Relaxed point defects in SbBrMgNa2 (P4/nmm)

Each is one defect in a periodic cell, named by the atoms that it adds and removes. Nearby atoms may have rearranged, and its site needn't be the most stable one. Unless it was free, the lattice is the bulk crystal's, which may come from another functional.

One Na vacancy (Br10Mg10Na19Sb10, charge -1), relaxed in r2SCAN:
49
Lattice="-4.5284 -9.0567 0 -9.0567 4.5284 0 -4.5284 0 -13.582" pbc="T T T"
Mg -10.187 -3.404 -13.578
Mg -12.453 -1.127 -13.579
Mg -7.912 -1.136 -13.58
Mg -10.18 1.139 -13.579
Sb -16.977 -3.391 -11.882
Sb -12.463 -3.397 -11.824
Sb -7.918 -3.411 -11.822
Sb -12.448 1.147 -11.819
Sb -7.907 1.135 -11.821
Na -10.132 -5.725 -10.866
Na -14.757 -5.591 -10.871
Na -14.771 -1.183 -10.869
Na -10.177 -1.139 -10.913
Na -5.604 -1.083 -10.869
Na -7.996 -3.45 -8.317
Na -12.514 -3.33 -8.317
Na -7.873 1.072 -8.317
Na -12.4 1.19 -8.319
Br -10.385 -5.383 -8.142
Br -5.937 -1.321 -8.146
Br -10.189 -1.127 -8.133
Br -14.443 -0.941 -8.143
Br -10.002 3.125 -8.142
Br -7.914 -7.94 -5.425
Br -7.983 -3.515 -5.405
Br -12.567 -3.322 -5.399
Br -7.796 1.059 -5.402
Br -12.381 1.248 -5.407
Na -10.079 -5.801 -5.3
Na -5.773 -5.754 -5.299
Na -5.541 -1.043 -5.307
Na -10.27 3.489 -5.291
Na -10.18 -1.145 -5.235
Na -12.449 -3.401 -2.654
Na -7.91 -3.384 -2.657
Na -3.396 -3.386 -2.66
Na -7.925 1.143 -2.653
Na -3.406 1.128 -2.66
Sb -10.168 -5.673 -1.805
Sb -5.668 -5.648 -1.805
Sb -10.17 -1.121 -1.808
Sb -5.656 -1.135 -1.772
Sb -10.193 3.384 -1.805
Mg -5.654 -7.927 -0.04
Mg -7.918 -5.661 -0.003
Mg -3.394 -5.661 -0.042
Mg -10.185 -3.396 -0.043
Mg -10.183 1.134 -0.001
Mg -7.916 3.398 -0.038
